Relaxed surfaces of SbW7LaCa7O32 (P-4)

Miller indices refer to the conventional cell with roughly a = 7.5 Å, c = 11.4 Å. A slab's termination, or an adsorbate's site, needn't be the most stable one. Unless it was free, the lattice is the bulk crystal's, which may come from another functional.

A (001) slab (7 Ca, 1 La, 32 O, 1 Sb and 7 W atoms), relaxed in r2SCAN with the first 16 atoms held:
48
Lattice="7.4493 0 0 0 7.4493 0 0 0 26.0998" pbc="T T F"
Ca 5.582 1.866 11.74
Ca 1.868 5.583 11.74
W 1.854 1.824 11.782
W 5.595 5.625 11.782
O 3.407 1.579 12.647
O 4.042 5.871 12.647
O 0.338 2.211 12.657
O 7.111 5.238 12.657
O 5.894 0.16 13.416
O 1.555 7.289 13.416
O 5.202 3.468 13.511
O 2.248 3.981 13.511
Ca 3.725 0 14.45
Sb 0 0 14.487
Ca 0 3.725 14.525
W 3.725 3.725 14.487
O 2.292 0.226 7.83
O 5.158 7.223 7.83
O 1.384 3.408 7.935
O 6.065 4.041 7.935
La 0 0 8.846
W 3.725 0 8.857
W 0 3.725 8.965
Ca 3.725 3.725 9.073
O 4.059 1.541 9.724
O 3.39 5.908 9.724
O 7.034 2.129 9.76
O 0.415 5.32 9.76
O 1.598 0.421 10.645
O 5.851 7.028 10.645
O 2.075 3.27 10.71
O 5.374 4.18 10.71
O 0.161 1.609 15.45
O 3.475 2.207 15.39
O 3.974 5.242 15.39
O 7.288 5.84 15.45
O 5.364 0.264 16.253
O 5.805 3.461 16.29
O 1.645 3.988 16.29
O 2.085 7.185 16.253
W 5.671 1.844 17.135
W 1.778 5.606 17.135
Ca 1.863 1.853 17.17
Ca 5.586 5.596 17.17
O 4.23 1.986 18.131
O 3.219 5.463 18.131
O 7.08 1.694 18.18
O 0.369 5.755 18.18

A (101) slab (14 Ca, 2 La, 64 O, 2 Sb and 14 W atoms), relaxed in r2SCAN with the first 43 atoms held:
96
Lattice="7.4493 0 0 0 13.5722 0 0 0 28.5892" pbc="T T F"
O 0.419 1.37 11.923
O 2.211 3.68 11.982
O 2.17 10.309 12.06
O 3.407 7.8 12.394
O 3.236 1.066 12.458
Sb 0 5.395 12.704
Ca 3.725 5.426 12.725
W 1.854 8.657 12.664
Ca 5.582 8.716 12.652
W 0 12.152 12.685
Ca 3.725 12.181 12.704
W 1.824 2.116 12.769
Ca 5.583 2.073 12.758
O 6.003 13.172 12.877
O 5.894 6.378 13.158
O 7.289 3.646 13.416
O 1.555 6.202 13.425
O 7.044 10.546 13.382
O 1.446 12.734 13.545
O 3.981 3.345 14.047
O 4.124 10.159 14.102
O 1.556 8.795 14.436
O 1.579 1.987 14.542
O 4.042 6.067 15.034
O 5.871 1.638 15.073
O 5.893 8.336 15.136
O 4.213 12.932 15.056
O 7.031 12.562 15.548
O 7.111 5.711 15.557
W 5.595 6.655 15.713
Ca 0 3.319 15.797
W 3.725 3.351 15.818
Ca 1.868 6.667 15.772
La 0 10.137 15.818
W 3.725 10.165 15.836
Ca 1.866 0.035 15.862
W 5.625 0.063 15.896
O 2.261 11.19 16.025
O 2.248 4.307 16.139
O 3.468 1.724 16.516
O 3.325 8.571 16.52
O 5.202 4.026 16.567
O 5.188 10.746 16.702
O 3.744 7.261 7.83
O 4.023 0.56 7.903
O 4.119 10.286 8.723
O 4.218 3.443 8.928
O 5.864 5.778 8.929
O 6.011 12.404 8.935
O 7.13 9.828 9.148
O 7.094 3.106 9.197
W 3.68 7.433 9.532
W 5.622 10.763 9.527
W 3.665 0.746 9.563
O 2.106 1.702 9.624
W 5.668 4.167 9.646
La 7.323 0.709 9.676
Ca 7.303 7.484 9.717
Ca 1.951 10.646 9.747
Ca 1.925 4.041 9.758
O 2.148 8.374 9.812
O 3.303 5.825 10.244
O 3.15 12.708 10.161
O 5.182 8.204 10.253
O 5.192 1.252 10.458
O 0.256 5.392 10.803
O 0.42 12.157 10.92
O 5.263 10.865 11.284
O 5.317 4.093 11.408
O 0.32 8.177 11.853
O 0.118 1.217 16.966
O 0.303 8.068 17.163
O 5.219 6.768 17.436
O 5.189 13.492 17.623
O 0.346 4.078 18.038
O 0.376 10.767 18.165
O 2.367 13.177 18.222
O 2.294 6.219 18.252
O 3.541 3.755 18.701
O 3.252 10.57 18.671
Ca 5.738 4.506 18.83
Ca 3.461 8.212 18.831
Sb 0.023 1.27 18.879
Ca 3.704 1.468 18.87
W 1.897 4.559 18.899
W 7.29 8.037 18.939
Ca 5.706 11.431 18.879
W 1.803 11.641 18.999
O 5.893 2.2 19.345
O 5.824 9.062 19.274
O 7.322 13.032 19.418
O 1.586 2.141 19.458
O 6.867 6.44 19.534
O 1.289 8.548 19.802
O 1.642 4.824 20.567
O 1.857 11.727 20.709

A (111) slab (21 Ca, 3 La, 96 O, 3 Sb and 21 W atoms), relaxed in r2SCAN with the first 48 atoms held:
144
Lattice="10.5349 0 0 5.2674 12.5084 0 0 0 28.964" pbc="T T F"
O 11.748 5.298 12.598
O 6.493 5.332 12.749
Ca 5.269 9.452 12.718
Ca 10.534 9.457 12.706
Ca 2.64 3.363 12.786
Ca 7.895 3.362 12.788
O 14.49 11.521 12.846
O 9.206 11.582 12.883
O 7.161 0.987 13.149
O 1.885 1.058 13.164
O 4.404 7.255 13.243
O 9.548 7.336 13.294
O 7.009 8.067 13.546
O 12.337 8.071 13.513
O 9.73 1.826 13.613
O 4.514 1.84 13.673
W 5.267 5.854 13.944
Sb 10.535 5.854 13.944
W 13.169 12.077 13.929
W 7.901 12.139 13.958
O 11.847 10.891 14.204
O 6.596 10.959 14.226
O 4.042 4.605 14.316
O 9.322 4.467 14.388
O 6.561 3.451 14.749
O 11.859 3.435 14.808
O 9.138 9.633 14.811
O 14.358 9.576 14.841
W 7.934 8.317 15.063
W 13.136 8.298 15.102
W 5.289 2.277 15.223
W 10.513 2.305 15.163
O 6.131 6.223 15.466
O 11.522 6.314 15.495
O 13.909 12.396 15.516
O 8.65 12.454 15.561
O 0.753 0.839 15.83
O 6.072 0.784 15.857
O 3.526 6.978 15.891
O 8.732 6.956 15.915
O 6.712 8.942 16.208
O 3.943 2.735 16.316
Ca 7.901 4.711 16.317
Ca 2.634 4.779 16.348
O 11.931 8.955 16.27
Ca 5.267 10.999 16.332
La 10.535 10.999 16.332
O 9.242 2.7 16.366
O 6.442 7.226 7.789
O 11.703 7.263 7.826
O 3.664 0.904 7.864
O 8.883 0.925 7.892
Ca 5.107 11.585 8.19
O 2.068 3.252 8.296
O 7.302 3.265 8.272
Ca 2.716 5.484 8.286
Ca 7.856 5.514 8.255
O 9.836 9.403 8.275
Ca 10.391 11.621 8.285
O 4.35 9.533 8.508
O 7.074 10.33 8.725
O 12.32 10.371 8.728
O 4.571 4.076 8.899
W 2.622 1.741 9.022
W 7.839 1.773 9.039
O 9.827 4.152 8.978
W 10.649 8.023 9.027
Sb 5.374 8.06 9.073
O 1.149 0.698 9.278
O 6.393 0.739 9.329
O 9.321 6.874 9.422
O 4.08 6.753 9.58
O 11.871 5.694 10.044
O 6.643 5.625 10.137
O 9.047 11.695 10.124
O 14.369 11.785 10.104
W 7.797 10.422 10.346
W 13.153 10.459 10.296
W 5.287 4.478 10.447
W 10.589 4.512 10.51
O 3.414 1.983 10.618
O 8.674 2.067 10.63
O 11.529 8.484 10.554
O 6.338 8.569 10.66
O 6.053 3.008 11.136
O 11.366 3 11.126
O 8.83 9.154 11.119
O 14.027 9.153 11.188
O 11.936 11.148 11.424
Ca 5.257 0.728 11.5
La 10.527 0.732 11.491
Ca 7.948 7.011 11.536
Ca 13.216 6.961 11.51
O 6.618 11.166 11.499
O 3.962 4.907 11.602
O 9.216 4.973 11.588
O 6.523 3.059 17.398
Ca 5.265 7.206 17.436
Ca 10.535 7.182 17.432
Ca 2.636 1.118 17.52
Ca 7.891 1.11 17.506
O 11.809 3.082 17.577
O 9.237 9.282 17.662
O 3.97 9.378 17.67
O 7.071 11.276 17.95
O 9.668 5.034 18.033
O 4.271 5.144 18.048
O 12.355 11.351 17.984
O 7.034 5.855 18.382
O 12.234 5.861 18.453
O 9.617 12.145 18.456
O 14.895 12.117 18.531
W 7.832 9.825 18.645
W 10.539 3.627 18.712
Sb 5.31 3.714 18.688
W 13.175 9.924 18.713
O 6.478 8.653 18.932
O 11.895 8.689 18.9
O 9.323 2.335 19.039
O 4.089 2.318 19.103
O 1.364 1.075 19.717
O 9.066 7.268 19.732
O 3.97 7.377 19.698
O 6.633 1.087 19.769
W 5.171 0.069 20.022
W 7.787 6.024 20.021
W 2.615 6.181 19.964
W 10.471 0.045 20.056
O 6.311 4.093 20.246
O 11.349 3.883 20.259
O 8.452 10.052 20.273
O 13.845 10.107 20.356
Ca 10.502 8.78 20.672
O 11.038 11.036 20.669
Ca 2.727 2.578 20.82
Ca 7.961 2.599 20.848
O 8.728 4.735 20.812
O 3.307 4.79 20.812
O 5.852 11.062 20.816
La 5.317 8.786 20.931
O 12.086 7.017 21.108
O 6.73 6.889 21.205
O 4.133 0.74 21.294
O 9.455 0.807 21.283

A (102) slab (21 Ca, 3 La, 96 O, 3 Sb and 21 W atoms), relaxed in r2SCAN with the first 87 atoms held:
144
Lattice="7.4493 0 0 0 18.7265 0 0 0 31.6879" pbc="T T F"
Ca 0 3.887 12.121
W 0 13.253 12.124
W 3.725 3.91 12.151
O 7.044 11.506 12.247
Ca 3.725 13.273 12.151
O 3.468 2.143 12.269
O 4.042 6.732 12.315
O 0.419 16.137 12.333
O 0.16 1.535 12.613
O 6.003 14.15 12.644
O 5.238 0.107 12.747
O 7.111 6.223 12.69
O 1.556 9.504 12.658
O 3.236 15.672 12.736
O 2.248 4.705 12.773
O 4.124 10.901 12.797
O 5.202 4.298 13.083
O 1.446 13.515 13.128
Ca 1.868 7.053 13.211
W 5.595 7.061 13.152
O 5.893 8.838 13.166
O 2.211 18.296 13.157
Ca 5.583 16.523 13.354
W 1.824 16.559 13.379
Sb 0 0.947 14.408
Ca 3.725 0.969 14.437
La 0 10.31 14.408
W 3.725 10.331 14.435
O 0.338 3.814 14.524
O 3.325 8.6 14.549
O 7.289 17.787 14.498
O 4.213 13.199 14.619
O 5.279 6.573 14.842
O 3.407 3.317 14.915
O 0.405 7.909 14.986
O 2.261 11.235 14.954
O 7.031 12.687 14.96
O 1.579 15.848 15.008
O 3.981 17.294 14.993
O 5.894 1.723 15.163
O 1.555 1.468 15.356
O 2.17 5.796 15.434
O 5.188 10.59 15.444
O 5.871 15.343 15.392
W 1.854 4.037 15.455
Ca 5.582 4.096 15.463
Ca 1.866 13.568 15.603
W 5.625 13.583 15.645
W 0 7.326 16.637
Ca 0 16.687 16.634
Ca 3.725 7.347 16.664
W 3.725 16.71 16.664
O 4.042 0.806 16.828
O 7.044 5.58 16.76
O 0.419 10.211 16.846
O 3.468 14.943 16.782
O 0.16 14.335 17.126
O 7.111 0.296 17.203
O 1.556 3.578 17.171
O 6.003 8.224 17.157
O 3.236 9.746 17.249
O 4.124 4.975 17.31
O 5.238 12.907 17.26
O 2.248 17.505 17.286
O 1.446 7.589 17.641
O 5.202 17.098 17.596
Ca 1.868 1.126 17.724
W 5.595 1.135 17.665
O 5.893 2.911 17.679
O 2.211 12.369 17.67
W 1.824 10.632 17.892
Ca 5.583 10.596 17.867
La 0 4.383 18.921
W 3.725 4.404 18.948
Sb 0 13.747 18.921
O 7.289 11.86 19.011
Ca 3.725 13.769 18.95
O 0.338 16.614 19.037
O 3.325 2.673 19.062
O 4.213 7.272 19.132
O 5.279 0.647 19.355
O 3.407 16.117 19.428
O 0.405 1.982 19.499
O 2.261 5.308 19.467
O 7.031 6.761 19.473
O 1.579 9.921 19.521
O 3.981 11.367 19.506
O 0.285 3.438 7.882
O 3.143 3.631 8.069
O 6.077 6.426 8.445
O 4.967 16.302 8.493
Ca 5.614 4.101 8.778
O 1.724 5.892 8.808
W 1.622 4.017 8.872
Sb 7.379 6.734 9.82
La 0.003 16.249 9.935
W 4.001 16.192 9.947
O 2.3 16.942 9.935
Ca 3.706 6.975 9.955
O 0.358 9.915 9.953
O 4.327 0.148 10.15
O 3.715 14.473 10.144
O 7.317 4.858 10.2
O 3.426 9.313 10.244
O 1.667 2.969 10.377
O 7.186 18.577 10.404
O 4.019 4.594 10.519
O 0.204 13.886 10.46
O 5.831 2.44 10.745
O 1.422 7.548 10.775
O 5.938 7.626 10.81
W 1.851 9.964 10.917
Ca 5.673 9.81 11.034
O 2.209 11.698 11.026
W 5.712 0.699 11.111
Ca 1.943 0.814 11.097
O 5.373 16.492 11.102
O 5.878 14.49 19.634
O 1.567 14.201 19.843
Ca 2.072 7.689 19.881
Ca 5.7 16.836 19.949
O 5.144 4.608 19.986
O 6.157 9.415 19.979
W 1.872 16.838 20.023
O 2.379 18.584 20.017
W 5.644 7.703 20.162
Ca 3.762 1.423 21.021
O 7.292 18.238 21.101
W 0.111 1.254 21.151
O 3.484 9.03 21.164
W 3.648 10.808 21.191
Ca 7.318 11.07 21.176
O 3.933 13.559 21.313
O 1.769 16.259 21.678
O 6.065 1.974 21.787
O 5.575 7.247 21.814
O 2.125 11.503 21.898
O 7.085 13.265 21.896
O 5.57 15.873 22.013
O 1.581 1.703 22.053
O 5.108 11.109 22.129
Ca 1.828 13.945 22.071
W 5.453 14.118 22.174
O 5.057 13.886 23.83
